Relaxed structures from a DFT study of interstitial H in Ga2O3 (C2/m)

They can include metastable forms, forms that only their symmetry keeps from distorting, and reference structures, such as a clean host or a free molecule. Many lattices were held, and may come from another functional. Learned potentials proposed many of the starting structures, and made any amorphous part.

A supercell with the defect (32 Ga, 1 H and 48 O atoms, charge +1), relaxed in r2SCAN:
81
Lattice="-7.5171 -1.5199 5.6388 -6.1283 7.5996 -0.0022 -4.7395 -7.5996 -5.6432" pbc="T T T"
O -8.832 -3.052 -5.297
Ga -6.927 -6.078 -4.593
Ga -6.943 -3.055 -4.614
O -5.022 -6.08 -4.274
O -11.155 -1.519 -4.256
Ga -4.03 -4.559 -3.974
Ga -10.156 -3.036 -3.977
Ga -10.155 0.001 -3.972
O -7.313 -7.602 -3.451
O -7.322 -1.517 -3.462
O -7.321 -4.565 -3.443
O -9.673 -6.08 -2.201
O -9.668 -3.031 -2.203
O -3.593 -1.512 -2.208
O -9.678 0.002 -2.196
O -9.675 3.039 -2.203
Ga -6.839 -4.575 -1.67
Ga -12.961 -3.041 -1.675
Ga -6.921 -1.595 -1.704
Ga -12.968 -0.005 -1.681
Ga -6.924 1.589 -1.703
O -11.954 -4.553 -1.383
O -5.847 -3.043 -1.386
O -11.973 -1.52 -1.364
O -11.968 1.512 -1.387
O -5.85 3.035 -1.382
O -5.932 -0.002 -1.216
Ga -3.816 -0.002 -1.058
Ga -10.044 -7.593 -1.033
Ga -10.05 -4.55 -1.045
Ga -3.93 -3.042 -1.046
Ga -10.071 -1.519 -1.046
Ga -10.073 1.523 -1.044
O -8.164 -4.551 -0.352
O -14.291 -3.046 -0.362
O -14.288 0.001 -0.357
O -1.992 0.001 -0.356
O -8.164 4.566 -0.354
O -8.176 -1.513 -0.342
O -8.179 1.518 -0.343
H -6.115 0 -0.17
O -10.22 -6.074 0.348
O -16.353 -1.521 0.34
O -4.087 -1.504 0.336
O -4.088 1.502 0.336
O -10.227 3.043 0.348
O -10.225 -3.03 0.354
O -10.244 -0.001 0.358
Ga -14.467 -1.523 1.006
Ga -14.465 1.535 1.03
Ga -8.334 3.046 1.048
Ga -8.315 6.074 1.047
Ga -8.334 -3.039 1.051
Ga -8.39 0.003 1.068
O -6.368 0.003 1.222
O -12.558 -4.567 1.375
O -6.418 -3.032 1.377
O -12.584 -1.527 1.429
O -12.566 1.526 1.374
O -6.417 3.041 1.379
Ga -11.565 -3.046 1.648
Ga -5.384 -1.545 1.681
Ga -11.588 0 1.652
Ga -5.385 1.551 1.682
Ga -11.558 3.038 1.662
O -8.707 -4.553 2.206
O -8.677 -1.512 2.212
O -14.838 -0.009 2.178
O -8.682 1.519 2.206
O -8.711 4.562 2.2
O -11.113 -0.012 3.429
O -11.072 3.029 3.432
O -11.07 6.088 3.44
Ga -8.172 -1.516 3.979
Ga -8.213 1.529 3.984
Ga -14.35 3.052 3.974
O -7.193 0.015 4.218
O -13.333 4.554 4.261
Ga -11.45 1.517 4.59
Ga -11.433 4.549 4.591
O -9.552 1.507 5.281

A supercell with the defect (32 Ga, 1 H and 48 O atoms, charge +1), relaxed in HSE06:
81
Lattice="-7.5171 -1.5199 5.6388 -6.1283 7.5996 -0.0022 -4.7395 -7.5996 -5.6432" pbc="T T T"
O -8.829 -3.053 -5.288
Ga -6.923 -6.077 -4.589
Ga -6.94 -3.055 -4.613
O -5.017 -6.079 -4.275
O -11.148 -1.52 -4.263
Ga -4.036 -4.558 -3.977
Ga -10.16 -3.037 -3.979
Ga -10.16 0.001 -3.974
O -7.298 -1.517 -3.457
O -7.286 -7.603 -3.448
O -7.297 -4.564 -3.441
O -9.699 -6.081 -2.205
O -9.692 -3.032 -2.205
O -3.62 -1.509 -2.207
O -9.703 0.003 -2.198
O -9.701 3.041 -2.205
Ga -6.834 -4.575 -1.667
Ga -12.955 -3.042 -1.671
Ga -6.918 -1.596 -1.701
Ga -12.962 -0.005 -1.677
Ga -6.919 1.591 -1.7
O -11.96 -4.554 -1.378
O -5.854 -3.043 -1.38
O -11.978 -1.521 -1.365
O -11.974 1.513 -1.382
O -5.856 3.037 -1.378
O -5.942 -0.002 -1.213
Ga -3.809 -0.002 -1.057
Ga -10.046 -7.594 -1.035
Ga -10.054 -4.551 -1.047
Ga -3.933 -3.041 -1.046
Ga -10.075 -1.519 -1.049
Ga -10.077 1.525 -1.048
O -8.168 -4.552 -0.362
O -14.294 -3.046 -0.371
O -8.18 -1.514 -0.353
O -14.292 0 -0.368
O -1.992 0.001 -0.366
O -8.183 1.52 -0.354
O -8.167 4.567 -0.364
H -6.117 0 -0.175
O -4.082 -1.504 0.347
O -4.084 1.502 0.346
O -10.216 -6.074 0.358
O -10.224 -3.03 0.364
O -16.349 -1.521 0.351
O -10.243 -0.001 0.368
O -10.225 3.043 0.358
Ga -14.466 -1.523 1.008
Ga -14.463 1.535 1.032
Ga -8.331 3.045 1.049
Ga -8.331 -3.039 1.052
Ga -8.393 0.002 1.068
Ga -8.31 6.072 1.051
O -6.363 0.002 1.218
O -12.553 -4.566 1.371
O -6.412 -3.032 1.372
O -12.577 -1.527 1.413
O -12.561 1.525 1.368
O -6.411 3.04 1.373
Ga -11.571 -3.045 1.647
Ga -5.39 -1.545 1.677
Ga -11.594 -0.001 1.651
Ga -5.392 1.55 1.678
Ga -11.564 3.037 1.658
O -8.682 -4.552 2.208
O -8.652 -1.511 2.213
O -14.813 -0.008 2.182
O -8.656 1.517 2.207
O -8.685 4.56 2.202
O -11.139 -0.015 3.429
O -11.096 3.028 3.429
O -11.096 6.087 3.436
Ga -8.164 -1.515 3.98
Ga -8.207 1.528 3.986
Ga -14.343 3.054 3.977
O -7.199 0.015 4.231
O -13.337 4.556 4.266
Ga -11.452 1.516 4.589
Ga -11.436 4.549 4.589
O -9.553 1.507 5.272

A supercell with the defect (32 Ga, 1 H and 48 O atoms, charge +1), relaxed in PBEsol:
81
Lattice="-7.5171 -1.5199 5.6388 -6.1283 7.5996 -0.0022 -4.7395 -7.5996 -5.6432" pbc="T T T"
O -8.833 -3.05 -5.298
Ga -6.926 -6.078 -4.593
Ga -6.944 -3.053 -4.609
O -5.02 -6.079 -4.28
O -11.153 -1.518 -4.257
Ga -4.033 -4.558 -3.974
Ga -10.156 -3.034 -3.977
Ga -10.156 0.002 -3.971
O -7.321 -7.603 -3.452
O -7.328 -1.516 -3.457
O -7.331 -4.565 -3.445
O -9.67 -6.082 -2.199
O -9.665 -3.033 -2.205
O -3.584 -1.514 -2.209
O -9.675 0.003 -2.198
O -9.67 3.04 -2.206
Ga -6.841 -4.57 -1.674
Ga -12.963 -3.041 -1.677
Ga -6.906 -1.579 -1.7
Ga -12.969 -0.003 -1.682
Ga -6.908 1.574 -1.699
O -11.958 -4.553 -1.385
O -5.849 -3.042 -1.387
O -11.978 -1.52 -1.367
O -11.973 1.516 -1.393
O -5.85 3.034 -1.384
O -5.926 -0.002 -1.201
Ga -3.93 -3.043 -1.051
Ga -10.073 -1.52 -1.054
Ga -3.832 -0.002 -1.065
Ga -10.075 1.525 -1.052
Ga -10.047 -7.594 -1.03
Ga -10.054 -4.549 -1.046
O -8.166 -4.551 -0.353
O -14.293 -3.045 -0.362
O -14.289 0.001 -0.356
O -1.998 0.001 -0.358
O -8.162 4.563 -0.355
O -8.176 -1.511 -0.343
O -8.178 1.516 -0.344
H -6.125 0 -0.068
O -10.222 -6.074 0.348
O -16.355 -1.521 0.34
O -4.084 -1.51 0.336
O -4.085 1.507 0.336
O -10.227 3.04 0.346
O -10.227 -3.029 0.352
O -10.252 -0.001 0.354
Ga -8.33 -3.038 1.05
Ga -14.467 -1.524 1.011
Ga -14.465 1.534 1.035
Ga -8.331 3.045 1.046
Ga -8.313 6.074 1.046
Ga -8.406 0.002 1.064
O -6.35 0.003 1.196
O -12.557 -4.566 1.374
O -6.413 -3.032 1.376
O -12.583 -1.529 1.43
O -12.565 1.527 1.371
O -6.413 3.041 1.379
Ga -11.565 -3.046 1.649
Ga -5.371 -1.556 1.684
Ga -11.593 -0.001 1.653
Ga -5.373 1.562 1.686
Ga -11.557 3.036 1.66
O -8.712 -4.551 2.203
O -8.677 -1.511 2.208
O -14.841 -0.009 2.182
O -8.681 1.517 2.203
O -8.717 4.56 2.197
O -11.106 -0.011 3.426
O -11.065 3.03 3.429
O -11.066 6.089 3.441
Ga -8.177 -1.517 3.978
Ga -8.213 1.528 3.982
Ga -14.349 3.048 3.97
O -7.195 0.012 4.207
O -13.338 4.554 4.259
Ga -11.449 1.517 4.585
Ga -11.437 4.548 4.589
O -9.55 1.508 5.28

A supercell with the defect (32 Ga, 1 H and 48 O atoms, charge +1), relaxed in RPBE:
81
Lattice="-7.5171 -1.5199 5.6388 -6.1283 7.5996 -0.0022 -4.7395 -7.5996 -5.6432" pbc="T T T"
O -8.843 -3.053 -5.311
Ga -6.935 -6.078 -4.583
Ga -6.951 -3.055 -4.605
O -5.025 -6.08 -4.267
O -11.16 -1.519 -4.235
Ga -4.024 -4.559 -3.969
Ga -10.149 -3.037 -3.972
Ga -10.147 0.001 -3.967
O -7.381 -1.516 -3.459
O -7.368 -7.603 -3.446
O -7.378 -4.565 -3.438
O -9.615 -6.081 -2.205
O -9.612 -3.03 -2.208
O -3.533 -1.516 -2.215
O -9.623 0.003 -2.201
O -9.62 3.038 -2.208
Ga -6.846 -4.573 -1.675
Ga -12.966 -3.042 -1.681
Ga -6.933 -1.595 -1.71
Ga -12.976 -0.004 -1.686
Ga -6.936 1.588 -1.709
O -11.949 -4.553 -1.399
O -5.842 -3.041 -1.402
O -11.972 -1.52 -1.368
O -11.964 1.513 -1.407
O -5.845 3.032 -1.399
O -5.926 -0.002 -1.221
Ga -10.043 -4.549 -1.055
Ga -3.922 -3.042 -1.055
Ga -10.064 -1.517 -1.056
Ga -3.81 -0.002 -1.073
Ga -10.067 1.523 -1.053
Ga -10.037 -7.594 -1.041
O -8.153 -4.549 -0.339
O -14.279 -3.047 -0.349
O -8.167 -1.512 -0.327
O -14.275 0.002 -0.343
O -1.981 0.001 -0.343
O -8.17 1.518 -0.328
O -8.152 4.564 -0.34
H -6.112 -0.001 -0.165
O -10.232 -6.073 0.334
O -10.238 -3.029 0.341
O -16.366 -1.522 0.324
O -4.096 -1.506 0.321
O -10.257 -0.001 0.345
O -4.097 1.503 0.322
O -10.239 3.043 0.335
Ga -14.475 -1.524 1.013
Ga -14.473 1.536 1.04
Ga -8.341 -3.038 1.062
Ga -8.398 0.002 1.082
Ga -8.341 3.046 1.057
Ga -8.322 6.074 1.054
O -6.37 0.003 1.224
O -12.564 -4.568 1.39
O -6.422 -3.029 1.392
O -12.572 1.527 1.387
O -6.421 3.04 1.395
O -12.596 -1.528 1.473
Ga -11.56 -3.046 1.652
Ga -5.373 -1.545 1.686
Ga -11.584 0 1.656
Ga -5.376 1.552 1.688
Ga -11.553 3.039 1.666
O -8.762 -4.553 2.211
O -8.735 -1.514 2.221
O -14.897 -0.009 2.18
O -8.739 1.521 2.212
O -8.767 4.563 2.205
O -11.053 -0.009 3.42
O -11.017 3.028 3.425
O -11.012 6.088 3.436
Ga -8.177 -1.517 3.976
Ga -8.219 1.529 3.98
Ga -14.355 3.051 3.97
O -7.183 0.015 4.18
O -13.328 4.553 4.248
Ga -11.442 1.515 4.58
Ga -11.425 4.548 4.58
O -9.54 1.506 5.294
